Relaxed surfaces of AgMg3 (Pm-3m)

Miller indices refer to the conventional cell with roughly a = 4.3 Å. A slab's termination, or an adsorbate's site, needn't be the most stable one. Unless it was free, the lattice is the bulk crystal's, which may come from another functional.

A (111) slab (6 Ag and 18 Mg atoms), relaxed in PBEsol:
24
Lattice="6.0464 0 0 3.0232 5.2364 0 0 0 26.7422" pbc="T T F"
Mg 4.556 2.631 7.036
Mg 7.537 2.631 7.036
Mg 6.046 5.212 7.036
Ag 0 0 7.321
Mg 1.522 0.879 9.596
Mg 4.524 0.879 9.596
Mg 3.023 3.478 9.596
Ag 6.046 3.491 9.674
Ag 3.023 1.745 12.118
Mg 6.046 1.748 12.112
Mg 4.537 4.363 12.112
Mg 7.556 4.363 12.112
Ag 0 0 14.625
Mg 4.537 2.619 14.63
Mg 7.556 2.619 14.63
Mg 6.046 5.234 14.63
Mg 1.501 0.866 17.146
Mg 4.546 0.866 17.146
Mg 3.023 3.503 17.146
Ag 6.046 3.491 17.068
Ag 3.023 1.745 19.422
Mg 6.046 1.77 19.706
Mg 4.556 4.351 19.706
Mg 7.537 4.351 19.706

A (110) slab (10 Ag and 30 Mg atoms), relaxed in PBEsol:
40
Lattice="6.0464 0 0 0 8.5509 0 0 0 29.5161" pbc="T T F"
Mg 3.023 0 7.27
Ag 0 0 7.544
Mg 1.532 2.256 8.558
Mg 4.514 2.256 8.558
Mg 1.532 6.295 8.558
Mg 4.514 6.295 8.558
Ag 3.023 4.275 10.123
Mg 0 0 10.228
Mg 0 4.275 10.229
Ag 3.023 0 10.28
Mg 1.517 2.149 11.692
Mg 4.529 2.149 11.692
Mg 1.517 6.402 11.692
Mg 4.529 6.402 11.692
Ag 0 0 13.242
Mg 3.023 0 13.244
Ag 0 4.275 13.245
Mg 3.023 4.275 13.243
Mg 1.512 2.138 14.758
Mg 4.535 2.138 14.758
Mg 1.512 6.413 14.758
Mg 4.535 6.413 14.758
Mg 0 0 16.273
Ag 3.023 0 16.271
Mg 0 4.275 16.272
Ag 3.023 4.275 16.274
Mg 1.506 2.126 17.824
Mg 4.54 2.126 17.824
Mg 1.506 6.425 17.824
Mg 4.54 6.425 17.824
Ag 0 4.275 19.236
Mg 3.023 0 19.287
Mg 3.023 4.275 19.288
Ag 0 0 19.393
Mg 1.491 2.02 20.958
Mg 4.556 2.02 20.958
Mg 1.491 6.531 20.958
Mg 4.556 6.531 20.958
Ag 3.023 4.275 21.972
Mg 0 4.275 22.246

A (221) slab (8 Ag and 24 Mg atoms), relaxed in PBEsol with the first 10 atoms held:
32
Lattice="6.0464 0 0 3.0232 9.0696 0 0 0 25.8012" pbc="T T F"
Mg 1.512 4.535 11.475
Mg 4.535 4.535 11.475
Mg 3.023 2.015 12.188
Ag 6.046 2.015 12.188
Mg 4.535 8.566 12.901
Mg 7.558 8.566 12.901
Mg 3.023 6.046 13.613
Ag 6.046 6.046 13.613
Mg 1.512 3.527 14.326
Mg 4.535 3.527 14.326
Mg 3.002 1.448 7.464
Mg 3.021 8.228 7.794
Ag 6.047 7.914 8.149
Mg 4.509 5.565 8.48
Mg 7.584 5.564 8.478
Mg 6.047 2.958 9.104
Ag 3.023 3.253 9.441
Mg 1.502 0.537 10.035
Mg 4.536 0.543 10.029
Ag 3.023 7.055 10.74
Mg 6.046 7.038 10.777
Mg 6.046 1.023 15.024
Ag 3.023 1.007 15.062
Mg 4.536 7.519 15.772
Mg 7.548 7.525 15.766
Ag 3.023 4.809 16.361
Mg 6.047 5.104 16.698
Mg 1.538 2.498 17.323
Mg 4.509 2.497 17.321
Ag 6.047 0.147 17.652
Mg 6.044 8.904 18.007
Mg 3.002 6.614 18.337

A (211) slab (14 Ag and 42 Mg atoms), relaxed in PBEsol:
56
Lattice="6.0464 0 0 0 14.8106 0 0 0 26.6182" pbc="T T F"
Mg 1.51 0.481 7.461
Mg 4.537 0.481 7.461
Mg 3.023 2.954 7.682
Mg 3.023 9.61 8.136
Ag 0 2.779 8.167
Ag 0 10.126 8.389
Mg 1.523 12.392 8.754
Mg 4.523 12.392 8.754
Mg 1.49 5.175 8.874
Mg 4.556 5.175 8.874
Mg 0 7.618 9.565
Ag 3.023 7.429 9.947
Ag 3.023 14.746 9.867
Mg 0 14.694 9.954
Mg 1.53 2.456 10.538
Mg 4.516 2.456 10.538
Mg 1.526 9.952 10.753
Mg 4.521 9.952 10.753
Ag 0 4.935 11.505
Mg 3.023 4.897 11.507
Mg 3.023 12.407 11.528
Ag 0 12.338 11.609
Mg 1.496 7.384 12.396
Mg 4.55 7.384 12.396
Mg 1.523 0.033 12.494
Mg 4.524 0.033 12.494
Mg 0 2.468 13.309
Ag 3.023 2.468 13.309
Mg 0 9.874 13.309
Ag 3.023 9.874 13.309
Mg 1.523 4.904 14.124
Mg 4.524 4.904 14.124
Mg 1.496 12.363 14.222
Mg 4.55 12.363 14.222
Ag 0 7.41 15.01
Ag 0 0.002 15.113
Mg 3.023 0.04 15.112
Mg 3.023 7.341 15.09
Mg 1.526 9.796 15.866
Mg 4.521 9.796 15.866
Mg 1.53 2.481 16.08
Mg 4.516 2.481 16.08
Mg 0 5.054 16.665
Ag 3.023 12.318 16.671
Ag 3.023 5.002 16.751
Mg 0 12.13 17.053
Mg 1.49 14.573 17.744
Mg 4.556 14.573 17.744
Mg 1.523 7.356 17.864
Mg 4.523 7.356 17.864
Ag 0 9.621 18.229
Ag 0 2.158 18.452
Mg 3.023 10.137 18.482
Mg 3.023 1.983 18.936
Mg 1.51 4.456 19.157
Mg 4.537 4.456 19.157
